Relaxed point defects in AgSnCuZnSe4 (I-4)

Each is one defect in a periodic cell, named by the atoms that it adds and removes. Nearby atoms may have rearranged, and its site needn't be the most stable one. Unless it was free, the lattice is the bulk crystal's, which may come from another functional.

Ag in place of one Se atom (Ag7Cu6Se23Sn6Zn6, charge -2, atomic moments summing to 0.7 μB), relaxed in r2SCAN+rVV10:
48
Lattice="2.9223 -8.7669 -5.6958 2.9223 8.7669 -5.6958 8.7669 -2.9223 5.6958" pbc="T T T"
Zn 8.552 -0.29 -8.706
Cu 5.79 -2.834 -8.568
Cu 5.386 3.22 -8.134
Se 4.396 -4.378 -7.405
Se 4.348 1.38 -7.155
Se 7.231 -1.593 -7.113
Sn 5.535 -6.078 -5.763
Ag 8.974 -2.921 -5.614
Sn 5.859 -0.026 -5.62
Ag 8.864 2.781 -5.558
Ag 2.987 3.098 -5.642
Ag 3.68 -8.26 -5.08
Se 7.268 -4.519 -4.439
Se 13.32 -4.234 -4.244
Se 4.361 -1.499 -4.139
Se 10.356 -1.338 -4.122
Se 4.455 4.557 -4.104
Se 7.286 1.405 -4.042
Ag 4.711 -6.709 -3.151
Cu 8.585 -5.952 -2.989
Zn 5.933 -3.072 -3.022
Zn 11.687 -2.989 -2.913
Cu 2.893 -0.047 -2.882
Cu 8.831 -0.013 -2.814
Zn 5.819 2.998 -2.81
Se 7.083 -7.378 -1.743
Se 10.117 -4.486 -1.695
Se 4.52 -4.577 -1.642
Se 7.33 -1.527 -1.639
Se 4.326 1.472 -1.636
Se 10.204 1.532 -1.56
Se 7.457 4.385 -1.574
Se 1.335 -1.166 -1.42
Se 10.564 -10.41 -1.341
Sn 8.874 -8.685 -0.165
Sn 2.98 -2.857 -0.163
Ag 11.674 -5.908 -0.083
Sn 8.81 -2.949 -0.105
Ag 5.778 -0.045 -0.072
Sn 8.824 2.957 0.084
Se 10.266 -1.507 1.43
Se 7.29 -4.252 1.499
Se 7.287 1.438 1.534
Se 4.458 -1.558 1.62
Se 10.169 -7.166 1.652
Zn 8.752 -0.088 2.822
Zn 8.737 -5.63 2.921
Cu 6.019 -2.819 3.007

Ag in place of one Zn atom (Ag7Cu6Se24Sn6Zn5, charge -1), loosely relaxed in r2SCAN+rVV10:
48
Lattice="2.9223 -8.7669 -5.6958 2.9223 8.7669 -5.6958 8.7669 -2.9223 5.6958" pbc="T T T"
Ag 5.857 -0.001 -11.37
Cu 5.836 -2.916 -8.554
Zn 8.76 -0.023 -8.546
Cu 5.812 2.94 -8.509
Se 7.274 -1.5 -7.266
Se 4.45 -4.385 -7.241
Se 4.437 1.438 -7.226
Sn 5.823 -5.909 -5.687
Ag 2.93 -2.921 -5.689
Sn 5.907 -0.012 -5.694
Sn 5.784 5.855 -5.694
Ag 8.755 -2.914 -5.636
Se 7.412 1.338 -4.207
Se 4.296 4.478 -4.207
Se 4.353 -7.255 -4.082
Se 7.269 -4.451 -4.14
Se 13.163 -4.415 -4.107
Se 4.389 -1.396 -4.143
Se 10.277 -1.422 -4.119
Cu 8.769 -5.839 -2.869
Zn 5.822 -2.93 -2.86
Cu 8.774 -0.058 -2.856
Cu 2.869 -0.016 -2.867
Zn 11.656 2.908 -2.86
Zn 11.714 -2.928 -2.83
Ag 5.873 2.916 -2.807
Se 10.239 -10.189 -1.566
Se 7.374 -7.327 -1.589
Se 4.315 -4.36 -1.551
Se 10.181 -4.385 -1.568
Se 1.459 -1.466 -1.592
Se 7.337 -1.477 -1.567
Se 10.138 1.471 -1.587
Se 4.246 1.35 -1.496
Se 7.443 4.51 -1.483
Sn 8.782 -8.771 -0.01
Ag 5.858 -5.844 -0.042
Sn 8.76 -2.928 -0.009
Ag 5.845 -0.021 0.037
Ag 11.661 0.01 -0.038
Sn 8.784 2.983 -0.008
Se 7.292 -4.334 1.542
Se 10.214 -1.494 1.538
Se 7.325 1.53 1.533
Se 10.22 -7.343 1.56
Se 4.363 -1.533 1.567
Zn 8.79 0.05 2.83
Cu 5.903 -2.878 2.859

Ag in place of one Sn atom (Ag7Cu6Se24Sn5Zn6, charge -3), loosely relaxed in r2SCAN+rVV10:
48
Lattice="2.9223 -8.7669 -5.6958 2.9223 8.7669 -5.6958 8.7669 -2.9223 5.6958" pbc="T T T"
Ag 5.799 0.028 -11.303
Cu 5.908 -2.957 -8.585
Zn 8.742 -0.119 -8.567
Se 7.239 -1.449 -7.361
Se 4.435 -4.37 -7.275
Se 4.453 1.447 -7.35
Sn 5.851 -5.843 -5.702
Ag 3.012 -2.824 -5.689
Ag 8.62 -2.847 -5.742
Ag 5.847 -0.009 -5.682
Sn 11.628 0.022 -5.698
Ag 3.033 2.762 -5.707
Sn 5.86 5.78 -5.698
Ag 8.731 2.817 -5.623
Se 10.154 -1.398 -4.177
Se 4.396 -7.217 -4.118
Se 7.273 -4.405 -4.122
Se 13.118 -4.444 -4.082
Se 4.36 -1.401 -4.062
Se 7.328 1.374 -4.062
Se 4.427 4.355 -4.144
Cu 2.821 -5.793 -2.9
Cu 8.755 -5.819 -2.851
Zn 5.714 -2.902 -2.868
Zn 5.99 2.888 -2.881
Zn 11.693 -2.79 -2.847
Cu 2.903 -0.064 -2.78
Cu 8.789 0.045 -2.786
Zn 11.678 2.896 -2.818
Se 7.328 -7.323 -1.621
Se 10.193 -4.355 -1.587
Se 7.382 -1.512 -1.584
Se 4.327 1.494 -1.597
Se 10.176 -10.203 -1.55
Se 4.334 -4.462 -1.543
Se 1.45 -1.487 -1.471
Se 10.244 1.436 -1.464
Se 7.339 4.44 -1.504
Ag 5.89 0.031 -0.087
Sn 8.776 -2.939 0.012
Sn 8.791 2.961 -0.014
Se 10.199 -7.27 1.466
Se 4.446 -1.517 1.473
Se 7.309 1.526 1.538
Se 7.307 -4.37 1.563
Se 10.224 -1.527 1.602
Cu 5.856 -2.93 2.849
Zn 8.771 0.017 2.841

Ag in place of one Sn atom (Ag7Cu6Se24Sn5Zn6, charge -2, atomic moments summing to 0.8 μB), loosely relaxed in r2SCAN+rVV10:
48
Lattice="2.9223 -8.7669 -5.6958 2.9223 8.7669 -5.6958 8.7669 -2.9223 5.6958" pbc="T T T"
Cu 5.911 -2.969 -8.596
Zn 8.728 -0.087 -8.575
Se 7.198 -1.431 -7.371
Se 4.433 -4.369 -7.266
Se 4.478 1.436 -7.349
Ag 8.623 -2.82 -5.765
Sn 5.869 -5.828 -5.708
Ag 3.01 -2.827 -5.68
Ag 5.853 0.002 -5.697
Sn 11.638 0.016 -5.705
Ag 3.025 2.778 -5.728
Sn 5.856 5.794 -5.695
Ag 14.57 -2.892 -5.617
Ag 8.727 2.828 -5.634
Se 10.173 -1.406 -4.161
Se 4.399 -7.204 -4.136
Se 13.122 -4.451 -4.098
Se 7.282 -4.387 -4.13
Se 4.371 -1.396 -4.074
Se 7.327 1.389 -4.066
Se 4.43 4.348 -4.142
Cu 2.825 -5.799 -2.897
Cu 8.746 -5.816 -2.858
Zn 5.719 -2.9 -2.863
Zn 5.982 2.888 -2.85
Zn 11.697 -2.834 -2.834
Cu 2.911 -0.07 -2.781
Cu 8.782 0.036 -2.8
Zn 11.685 2.904 -2.819
Se 10.178 -10.211 -1.556
Se 7.325 -7.319 -1.612
Se 10.189 -4.37 -1.574
Se 7.374 -1.51 -1.575
Se 4.329 1.486 -1.587
Se 4.332 -4.45 -1.538
Se 1.453 -1.481 -1.474
Se 10.235 1.428 -1.482
Se 7.339 4.445 -1.492
Ag 5.873 0.013 -0.069
Sn 8.778 -2.934 0.014
Sn 8.777 2.941 0.002
Se 10.206 -7.281 1.48
Se 4.425 -1.519 1.506
Se 7.299 1.514 1.548
Se 7.311 -4.371 1.558
Se 10.238 -1.529 1.595
Cu 5.859 -2.942 2.844
Zn 8.777 0.012 2.845

Cu in place of one Se atom (Ag6Cu7Se23Sn6Zn6, charge +1), relaxed in r2SCAN+rVV10:
48
Lattice="2.9223 -8.7669 -5.6958 2.9223 8.7669 -5.6958 8.7669 -2.9223 5.6958" pbc="T T T"
Cu 5.825 -2.994 -8.487
Zn 8.806 -0.097 -8.477
Cu 5.528 3.416 -8.318
Se 4.713 1.348 -7.545
Se 4.478 -4.53 -7.202
Se 7.277 -1.516 -7.249
Ag 3.034 -2.872 -5.865
Ag 3.168 2.829 -5.892
Ag 8.722 -3.091 -5.661
Ag 8.788 2.881 -5.655
Ag 3.106 -8.576 -5.622
Sn 5.93 -0.002 -5.645
Sn 5.837 5.855 -5.649
Sn 5.427 -6.225 -5.414
Se 7.104 -4.567 -4.23
Se 13.279 -4.438 -4.193
Se 4.364 -1.379 -4.174
Se 10.215 -1.432 -4.201
Se 7.274 1.475 -4.053
Se 4.374 4.381 -4.133
Cu 3.877 -7.31 -3.488
Cu 8.723 -5.805 -2.977
Zn 11.691 -2.981 -2.998
Zn 5.88 -2.908 -2.943
Cu 2.925 0.038 -2.859
Cu 8.802 0.021 -2.878
Zn 5.729 2.906 -2.676
Se 10.189 -4.382 -1.667
Se 10.255 -10.213 -1.553
Se 7.339 -7.281 -1.629
Se 7.368 -1.459 -1.622
Se 10.276 1.435 -1.604
Se 7.406 4.354 -1.564
Se 4.396 -4.324 -1.528
Se 1.53 -1.417 -1.529
Se 4.204 1.447 -1.41
Sn 8.754 -8.762 -0.052
Sn 8.821 -2.896 -0.077
Ag 5.905 0.027 -0.052
Sn 8.856 2.887 -0.037
Se 10.185 -7.182 1.414
Se 10.326 -1.47 1.438
Se 7.322 -4.262 1.506
Se 7.358 1.528 1.531
Se 4.417 -1.47 1.552
Zn 8.746 -5.743 2.839
Zn 8.84 0.014 2.781
Cu 5.871 -2.894 2.867

Cu in place of one Se atom (Ag6Cu7Se23Sn6Zn6, charge -1), relaxed in r2SCAN+rVV10:
48
Lattice="2.9223 -8.7669 -5.6958 2.9223 8.7669 -5.6958 8.7669 -2.9223 5.6958" pbc="T T T"
Cu 5.771 -2.934 -8.559
Zn 8.723 -0.241 -8.607
Cu 5.572 3.005 -8.429
Se 4.391 -4.429 -7.308
Se 4.365 1.38 -7.258
Se 7.183 -1.501 -7.245
Sn 5.581 -6.072 -5.687
Ag 8.926 -2.815 -5.745
Ag 3.001 3.017 -5.668
Sn 5.809 -0.009 -5.635
Ag 8.78 2.868 -5.426
Ag 3.621 -8.03 -5.034
Se 7.271 -4.436 -4.495
Se 13.29 -4.313 -4.213
Se 10.326 -1.35 -4.15
Se 4.336 -1.485 -4.129
Se 4.45 4.508 -4.122
Se 7.24 1.374 -4.021
Cu 4.968 -6.645 -3.215
Cu 8.592 -5.883 -3.054
Zn 5.908 -3.062 -3.014
Zn 11.646 -3.016 -2.935
Cu 2.853 -0.081 -2.808
Cu 8.813 -0.04 -2.82
Zn 5.783 2.965 -2.781
Se 6.942 -7.15 -1.811
Se 4.535 -4.696 -1.736
Se 10.095 -4.479 -1.684
Se 7.304 -1.53 -1.618
Se 4.292 1.442 -1.572
Se 10.207 1.496 -1.563
Se 7.436 4.364 -1.562
Se 10.524 -10.395 -1.303
Se 1.35 -1.199 -1.285
Sn 8.799 -8.647 -0.201
Sn 3.008 -2.938 -0.171
Ag 11.636 -5.882 -0.065
Sn 8.794 -2.941 -0.082
Ag 5.842 0.004 -0.019
Sn 8.84 2.937 0.047
Se 10.275 -1.525 1.468
Se 10.166 -7.213 1.638
Se 7.34 -4.264 1.566
Se 4.471 -1.568 1.598
Se 7.333 1.488 1.571
Zn 8.764 -0.114 2.852
Zn 8.8 -5.66 2.977
Cu 6.007 -2.838 3.017

Cu in place of one Se atom (Ag6Cu7Se23Sn6Zn6, charge -3), relaxed in r2SCAN+rVV10:
48
Lattice="2.9223 -8.7669 -5.6958 2.9223 8.7669 -5.6958 8.7669 -2.9223 5.6958" pbc="T T T"
Zn 8.304 -0.275 -8.823
Cu 5.792 -2.779 -8.673
Cu 5.511 3 -8.349
Se 4.435 -4.324 -7.439
Se 7.221 -1.651 -7.084
Se 4.329 1.376 -7.141
Ag 9.138 -2.862 -5.694
Sn 5.552 -5.932 -5.645
Sn 5.845 -0.068 -5.633
Ag 2.935 3.06 -5.614
Ag 8.892 2.808 -5.506
Ag 3.653 -8.173 -4.943
Se 7.45 -4.431 -4.461
Se 13.292 -4.186 -4.319
Se 4.445 4.559 -4.154
Se 4.371 -1.504 -4.08
Se 10.372 -1.286 -4.102
Se 7.247 1.405 -4.062
Cu 4.848 -6.733 -3.217
Zn 6.008 -3.102 -3.053
Cu 8.588 -5.947 -2.945
Zn 11.692 -2.986 -2.921
Cu 2.9 -0.058 -2.79
Cu 8.784 -0.005 -2.809
Zn 5.757 2.99 -2.824
Se 4.647 -4.797 -1.866
Se 6.964 -7.344 -1.814
Se 10.132 -4.475 -1.667
Se 7.304 -1.52 -1.596
Se 4.283 1.522 -1.57
Se 10.19 1.519 -1.551
Se 7.482 4.333 -1.639
Se 10.53 -10.339 -1.275
Se 1.335 -1.18 -1.337
Sn 8.799 -8.598 -0.198
Sn 3.06 -2.94 -0.247
Ag 11.71 -5.914 -0.065
Sn 8.811 -2.938 -0.076
Ag 5.667 -0.083 -0.027
Sn 8.784 2.933 0.105
Se 10.259 -1.529 1.497
Se 7.246 1.388 1.547
Se 7.31 -4.236 1.554
Se 10.193 -7.2 1.655
Se 4.352 -1.57 1.674
Zn 8.755 -0.052 2.873
Zn 8.782 -5.644 2.969
Cu 6.006 -2.765 3.032

Cu in place of one Se atom (Ag6Cu7Se23Sn6Zn6, charge -2, atomic moments summing to 0.7 μB), relaxed in r2SCAN+rVV10:
48
Lattice="2.9223 -8.7669 -5.6958 2.9223 8.7669 -5.6958 8.7669 -2.9223 5.6958" pbc="T T T"
Zn 8.442 -0.235 -8.833
Cu 5.785 -2.861 -8.579
Cu 5.518 3.029 -8.373
Se 4.408 -4.384 -7.353
Se 7.214 -1.558 -7.162
Se 4.345 1.381 -7.196
Sn 5.596 -5.992 -5.652
Ag 9.039 -2.819 -5.728
Sn 5.831 -0.037 -5.637
Ag 2.969 3.034 -5.624
Ag 8.875 2.811 -5.49
Ag 3.671 -8.163 -4.988
Se 7.387 -4.412 -4.478
Se 13.266 -4.281 -4.242
Se 4.36 -1.485 -4.093
Se 10.345 -1.305 -4.122
Se 7.252 1.4 -4.054
Se 4.444 4.537 -4.127
Cu 4.874 -6.693 -3.232
Cu 8.587 -5.903 -2.989
Zn 5.964 -3.08 -3.037
Zn 11.657 -2.99 -2.921
Cu 2.882 -0.065 -2.789
Cu 8.788 -0.015 -2.811
Zn 5.776 2.977 -2.811
Se 6.963 -7.271 -1.838
Se 4.617 -4.775 -1.827
Se 10.114 -4.472 -1.662
Se 7.304 -1.522 -1.602
Se 4.297 1.486 -1.566
Se 10.206 1.5 -1.553
Se 7.463 4.351 -1.597
Se 10.528 -10.366 -1.268
Se 1.341 -1.2 -1.32
Sn 8.781 -8.625 -0.211
Sn 3.042 -2.958 -0.223
Sn 8.802 -2.934 -0.073
Ag 11.681 -5.885 -0.048
Ag 5.752 -0.047 -0.008
Sn 8.812 2.923 0.069
Se 10.266 -1.53 1.492
Se 10.16 -7.203 1.632
Se 7.311 -4.244 1.554
Se 4.4 -1.574 1.64
Se 7.295 1.448 1.567
Zn 8.76 -0.091 2.872
Zn 8.78 -5.647 2.963
Cu 6.013 -2.787 3.03

Cu in place of one Sn atom (Ag6Cu7Se24Sn5Zn6, charge -3), relaxed in r2SCAN+rVV10:
48
Lattice="2.9223 -8.7669 -5.6958 2.9223 8.7669 -5.6958 8.7669 -2.9223 5.6958" pbc="T T T"
Ag 5.837 0.002 -11.333
Cu 5.926 -2.886 -8.491
Zn 8.681 -0.118 -8.489
Cu 5.748 2.909 -8.499
Se 4.434 -4.37 -7.253
Se 7.163 -1.357 -7.181
Se 4.544 1.362 -7.177
Ag 8.675 -2.863 -5.769
Ag 3.019 2.839 -5.758
Sn 5.854 -5.86 -5.695
Cu 5.849 -0.008 -5.699
Sn 11.644 0.01 -5.689
Sn 5.852 5.792 -5.698
Ag 2.991 -2.835 -5.628
Ag 8.698 2.83 -5.614
Se 4.48 -1.303 -4.225
Se 7.205 1.288 -4.227
Se 4.383 -7.227 -4.1
Se 7.279 -4.404 -4.127
Se 13.143 -4.433 -4.069
Se 10.201 -1.427 -4.144
Se 4.395 4.405 -4.12
Zn 5.958 2.834 -2.952
Zn 5.717 -2.842 -2.932
Cu 2.968 -0.079 -2.883
Cu 8.719 0.051 -2.899
Cu 8.752 -5.823 -2.844
Zn 11.758 -2.784 -2.765
Zn 11.684 2.895 -2.83
Cu 8.76 5.833 -2.847
Se 10.181 -10.218 -1.555
Se 7.328 -7.324 -1.595
Se 4.349 -4.409 -1.57
Se 10.2 -4.362 -1.575
Se 7.361 -1.483 -1.596
Se 4.327 1.471 -1.605
Se 7.324 4.377 -1.554
Se 1.496 -1.474 -1.532
Se 10.183 1.432 -1.539
Sn 8.765 -2.924 -0.008
Ag 5.86 0.014 -0.044
Sn 8.799 2.961 -0.005
Se 10.224 -7.324 1.52
Se 4.392 -1.505 1.525
Se 7.315 1.52 1.55
Se 7.302 -4.367 1.554
Se 10.235 -1.515 1.57
Zn 8.789 0.008 2.844

Cu in place of one Sn atom (Ag6Cu7Se24Sn5Zn6, charge -2, atomic moments summing to 0.8 μB), relaxed in r2SCAN+rVV10:
48
Lattice="2.9223 -8.7669 -5.6958 2.9223 8.7669 -5.6958 8.7669 -2.9223 5.6958" pbc="T T T"
Ag 5.839 0.005 -11.339
Cu 5.93 -2.901 -8.51
Zn 8.674 -0.08 -8.497
Cu 5.752 2.907 -8.504
Se 4.436 -4.369 -7.249
Se 7.127 -1.341 -7.198
Se 4.565 1.345 -7.195
Ag 8.665 -2.847 -5.77
Ag 3.022 2.839 -5.761
Sn 5.867 -5.847 -5.702
Cu 5.848 -0.001 -5.697
Sn 11.657 0.007 -5.696
Sn 5.849 5.812 -5.694
Ag 2.983 -2.845 -5.632
Ag 8.706 2.838 -5.627
Se 4.473 -1.316 -4.223
Se 7.221 1.309 -4.219
Se 4.387 -7.213 -4.119
Se 7.278 -4.393 -4.129
Se 13.147 -4.449 -4.097
Se 10.214 -1.426 -4.14
Se 4.405 4.398 -4.123
Cu 8.746 -5.816 -2.85
Zn 5.716 -2.85 -2.911
Cu 2.967 -0.079 -2.879
Cu 8.722 0.039 -2.895
Zn 5.956 2.837 -2.921
Cu 8.761 5.829 -2.851
Zn 11.761 -2.831 -2.786
Zn 11.686 2.904 -2.83
Se 10.185 -10.221 -1.56
Se 7.334 -7.318 -1.588
Se 4.341 -4.403 -1.556
Se 10.198 -4.368 -1.568
Se 7.355 -1.484 -1.586
Se 4.328 1.466 -1.596
Se 1.495 -1.468 -1.533
Se 10.187 1.428 -1.542
Se 7.323 4.391 -1.54
Sn 8.765 -2.924 -0.006
Ag 5.849 0.002 -0.031
Sn 8.783 2.941 0.001
Se 10.225 -7.332 1.532
Se 7.305 -4.362 1.551
Se 4.373 -1.499 1.553
Se 10.244 -1.521 1.561
Se 7.307 1.514 1.555
Zn 8.795 0.007 2.845

Zn in place of one Se atom (Ag6Cu6Se23Sn6Zn7, charge +2), relaxed in r2SCAN+rVV10:
48
Lattice="2.9223 -8.7669 -5.6958 2.9223 8.7669 -5.6958 8.7669 -2.9223 5.6958" pbc="T T T"
Cu 5.865 -2.952 -8.547
Zn 8.939 -0.209 -8.358
Cu 5.582 3.135 -8.302
Se 4.459 -4.403 -7.28
Se 7.223 -1.457 -7.252
Se 4.442 1.386 -7.302
Ag 8.771 -2.949 -5.713
Ag 2.965 2.906 -5.727
Ag 8.806 2.898 -5.675
Sn 5.864 5.829 -5.677
Sn 5.65 -6.004 -5.629
Sn 5.87 0.027 -5.614
Se 7.219 -4.467 -4.247
Se 4.37 -1.425 -4.159
Se 10.226 -1.4 -4.166
Se 13.207 -4.428 -4.118
Se 7.321 1.463 -4.088
Se 4.4 4.407 -4.133
Zn 3.988 -7.4 -3.795
Cu 8.717 -5.81 -2.981
Zn 11.628 -2.97 -2.904
Zn 5.879 -2.923 -2.913
Cu 2.963 0.007 -2.863
Cu 8.785 0.011 -2.847
Zn 5.84 2.944 -2.768
Se 10.254 -10.165 -1.574
Se 7.367 -7.289 -1.603
Se 4.384 -4.395 -1.567
Se 10.149 -4.409 -1.616
Se 7.359 -1.466 -1.598
Se 10.239 1.467 -1.59
Se 7.405 4.415 -1.566
Se 1.559 -1.425 -1.533
Se 4.294 1.478 -1.538
Ag 11.732 -5.818 -0.107
Ag 5.879 0.04 -0.074
Ag 11.625 5.812 -0.052
Sn 8.787 -8.75 -0.006
Sn 8.792 -2.907 -0.041
Sn 8.814 2.915 -0.038
Se 10.259 -7.272 1.505
Se 7.334 -4.309 1.534
Se 4.448 -1.493 1.523
Se 10.269 -1.511 1.526
Se 7.327 1.536 1.511
Zn 8.821 0.054 2.765
Zn 8.783 -5.779 2.855
Cu 5.914 -2.887 2.85

Zn in place of one Se atom (Ag6Cu6Se23Sn6Zn7, charge -2), relaxed in r2SCAN+rVV10:
48
Lattice="2.9223 -8.7669 -5.6958 2.9223 8.7669 -5.6958 8.7669 -2.9223 5.6958" pbc="T T T"
Cu 5.855 -2.768 -8.734
Zn 8.428 -0.219 -8.652
Cu 5.293 3.125 -8.22
Se 4.469 -4.275 -7.46
Se 4.309 1.311 -7.159
Se 7.218 -1.656 -7.083
Sn 5.598 -5.889 -5.731
Ag 3.017 -2.982 -5.74
Ag 9.066 -2.923 -5.684
Sn 5.86 -0.078 -5.616
Ag 8.89 2.844 -5.612
Ag 3.033 3.08 -5.645
Ag 3.725 -8.503 -5.063
Se 7.455 -4.497 -4.39
Se 13.194 -4.251 -4.309
Se 4.523 4.625 -4.219
Se 4.381 -1.485 -4.054
Se 10.281 -1.333 -4.064
Se 7.253 1.457 -4.102
Zn 4.517 -6.835 -3.405
Zn 5.968 -3.143 -3.058
Cu 8.663 -5.941 -2.88
Zn 11.628 -3.036 -2.9
Zn 5.752 3.033 -2.858
Cu 2.887 0.005 -2.838
Cu 8.697 0.012 -2.806
Se 4.581 -4.928 -1.987
Se 7.259 -7.441 -1.616
Se 10.129 -4.472 -1.584
Se 7.262 -1.541 -1.608
Se 4.309 1.531 -1.604
Se 10.184 1.482 -1.559
Se 7.485 4.361 -1.639
Se 1.393 -1.259 -1.424
Se 10.506 -10.269 -1.248
Sn 3.277 -2.844 -0.222
Sn 8.809 -8.725 -0.026
Sn 8.787 -2.897 -0.05
Ag 5.694 -0.047 -0.033
Sn 8.767 2.91 0.045
Se 7.245 -4.198 1.538
Se 10.249 -1.463 1.488
Se 7.273 1.433 1.529
Se 10.131 -7.157 1.603
Se 4.419 -1.436 1.783
Zn 8.772 0.007 2.878
Zn 8.676 -5.617 2.961
Cu 6.024 -2.72 3.061

Zn in place of one Se atom (Ag6Cu6Se23Sn6Zn7, charge -4), loosely relaxed in r2SCAN+rVV10:
48
Lattice="2.9223 -8.7669 -5.6958 2.9223 8.7669 -5.6958 8.7669 -2.9223 5.6958" pbc="T T T"
Zn 8.179 -0.354 -8.899
Cu 5.753 -2.846 -8.646
Cu 5.368 2.919 -8.301
Se 4.432 -4.363 -7.341
Se 7.172 -1.659 -7.091
Se 4.247 1.283 -7.128
Ag 9.237 -2.675 -5.755
Sn 5.773 -5.892 -5.66
Ag 2.95 -2.994 -5.667
Sn 5.854 -0.047 -5.632
Ag 2.989 3.071 -5.624
Ag 3.55 -8.373 -5.074
Se 7.585 -4.308 -4.493
Se 13.145 -4.305 -4.26
Se 7.334 1.49 -4.191
Se 4.409 -1.462 -4.057
Se 10.418 -1.178 -4.087
Se 4.457 4.569 -4.13
Zn 4.692 -6.807 -3.438
Zn 6.015 -3.126 -3.1
Cu 8.569 -5.889 -2.951
Zn 11.536 -3.004 -2.95
Zn 5.792 2.971 -2.89
Cu 2.884 -0.033 -2.767
Cu 8.718 0.02 -2.845
Se 6.85 -7.355 -2.08
Se 4.506 -4.8 -2.101
Se 10.096 -4.508 -1.595
Se 7.286 -1.528 -1.59
Se 4.394 1.478 -1.601
Se 7.456 4.314 -1.594
Se 10.173 1.502 -1.532
Se 1.5 -1.31 -1.268
Se 10.504 -10.307 -1.21
Sn 8.813 -8.332 -0.23
Ag 6.07 -5.837 -0.111
Sn 3.366 -2.974 -0.073
Sn 8.769 -2.944 -0.028
Ag 5.679 -0.134 0.052
Sn 8.736 2.856 0.097
Se 10.259 -1.53 1.517
Se 7.269 -4.265 1.582
Se 7.268 1.386 1.606
Se 10.21 -7.12 1.802
Se 4.401 -1.466 1.894
Zn 8.773 -0.107 2.949
Zn 8.807 -5.606 3.051
Cu 6.028 -2.797 3.138

Zn in place of one Se atom (Ag6Cu6Se23Sn6Zn7, charge +1, atomic moments summing to 0.7 μB), relaxed in r2SCAN+rVV10:
48
Lattice="2.9223 -8.7669 -5.6958 2.9223 8.7669 -5.6958 8.7669 -2.9223 5.6958" pbc="T T T"
Cu 5.881 -2.906 -8.581
Zn 8.805 -0.166 -8.405
Cu 5.573 3.097 -8.305
Se 4.474 -4.366 -7.336
Se 7.253 -1.541 -7.173
Se 4.413 1.375 -7.249
Ag 3.001 -2.909 -5.797
Sn 5.591 -6.016 -5.655
Ag 2.943 2.931 -5.696
Ag 8.815 -3.012 -5.648
Sn 5.882 -0.007 -5.625
Se 7.215 -4.504 -4.244
Se 13.186 -4.403 -4.138
Se 4.379 -1.428 -4.139
Se 10.232 -1.402 -4.141
Se 7.335 1.449 -4.117
Se 4.416 4.435 -4.145
Zn 4.011 -7.457 -3.754
Cu 8.721 -5.819 -2.952
Zn 11.631 -2.973 -2.881
Zn 5.904 -2.95 -2.933
Cu 2.991 0.045 -2.859
Cu 8.784 0.013 -2.836
Zn 5.862 2.944 -2.811
Se 10.256 -10.147 -1.572
Se 7.36 -7.327 -1.619
Se 4.376 -4.396 -1.586
Se 10.15 -4.418 -1.595
Se 7.349 -1.468 -1.594
Se 4.328 1.528 -1.559
Se 10.238 1.481 -1.589
Se 7.415 4.419 -1.589
Se 1.578 -1.408 -1.541
Ag 5.846 0.034 -0.078
Sn 8.772 -8.754 -0.002
Ag 5.893 -5.87 -0.012
Sn 2.958 -2.929 0.006
Sn 8.79 -2.903 -0.035
Sn 8.804 2.931 -0.038
Se 10.265 -7.284 1.507
Se 7.327 -4.311 1.536
Se 4.416 -1.471 1.54
Se 10.254 -1.508 1.54
Se 7.31 1.535 1.497
Cu 5.913 -2.859 2.842
Zn 8.821 0.083 2.767
Zn 8.8 -5.772 2.857
Ag 8.724 -2.938 5.637

Zn in place of one Se atom (Ag6Cu6Se23Sn6Zn7, charge -1, atomic moments summing to 0.7 μB), relaxed in r2SCAN+rVV10:
48
Lattice="2.9223 -8.7669 -5.6958 2.9223 8.7669 -5.6958 8.7669 -2.9223 5.6958" pbc="T T T"
Cu 5.825 -2.723 -8.694
Zn 8.434 -0.169 -8.672
Cu 5.254 3.129 -8.279
Se 4.48 -4.269 -7.461
Se 4.32 1.326 -7.179
Se 7.246 -1.615 -7.089
Ag 3.059 -2.92 -5.768
Sn 5.62 -5.804 -5.685
Ag 9.075 -2.924 -5.709
Sn 5.881 -0.037 -5.629
Ag 2.987 3.001 -5.633
Ag 3.709 -8.615 -5.066
Se 7.48 -4.456 -4.353
Se 13.177 -4.24 -4.305
Se 4.403 -1.441 -4.073
Se 10.263 -1.321 -4.076
Se 7.28 1.484 -4.119
Se 4.421 4.533 -4.114
Zn 4.433 -6.795 -3.476
Zn 5.992 -3.07 -3.063
Cu 8.679 -5.924 -2.869
Zn 11.61 -3.008 -2.899
Cu 2.914 -0.009 -2.789
Cu 8.699 0.037 -2.806
Zn 5.766 2.966 -2.801
Se 4.487 -4.785 -1.997
Se 7.289 -7.449 -1.643
Se 10.137 -4.456 -1.583
Se 7.286 -1.513 -1.589
Se 10.21 1.469 -1.553
Se 7.484 4.354 -1.648
Se 4.284 1.531 -1.527
Se 1.528 -1.406 -1.402
Se 10.47 -10.258 -1.287
Sn 8.79 -8.751 -0.034
Ag 5.92 -5.875 -0.018
Sn 3.172 -3.024 -0.036
Sn 8.791 -2.903 -0.035
Ag 5.742 -0.033 -0.024
Sn 8.784 2.912 0.023
Se 10.155 -7.167 1.506
Se 7.271 -4.25 1.541
Se 10.246 -1.511 1.548
Se 7.293 1.46 1.531
Se 4.408 -1.458 1.723
Zn 8.726 -5.68 2.936
Zn 8.775 0.015 2.869
Cu 6.017 -2.737 3.006
